Relaxed point defects in Hf2ZrInN (Cmcm)

Each is one defect in a periodic cell, named by the atoms that it adds and removes. Nearby atoms may have rearranged, and its site needn't be the most stable one. Unless it was free, the lattice is the bulk crystal's, which may come from another functional.

One interstitial He atom (HeHf8In4N4Zr4), relaxed in r2SCAN with the lattice free:
21
Lattice="6.673 -0.0014 0.0018 5.0059 -5.8969 -0.0055 -10.0116 -0.0086 -9.2489" pbc="T T T"
N -1.671 -5.877 -9.205
N 1.67 -5.887 -9.218
Hf -8.341 -1.415 -8.888
Hf -5.008 -1.416 -8.916
In -3.36 -2.974 -7.007
Zr 1.674 -5.513 -6.899
Zr -1.671 -5.444 -6.927
In 0.029 -2.952 -6.93
Hf -1.576 -1.418 -4.951
Hf 1.587 -1.373 -4.919
N 5.018 -5.843 -4.586
N -3.348 -0.016 -4.559
He 3.363 -2.475 -4.435
Hf 3.327 -4.506 -4.266
Hf 0.005 -4.38 -4.304
In 1.673 -2.904 -2.251
In 5.008 -2.917 -2.254
Zr -0.012 -0.394 -2.264
Zr 3.345 -0.345 -2.245
Hf 6.667 -4.445 -0.302
Hf 10.018 -4.433 -0.269
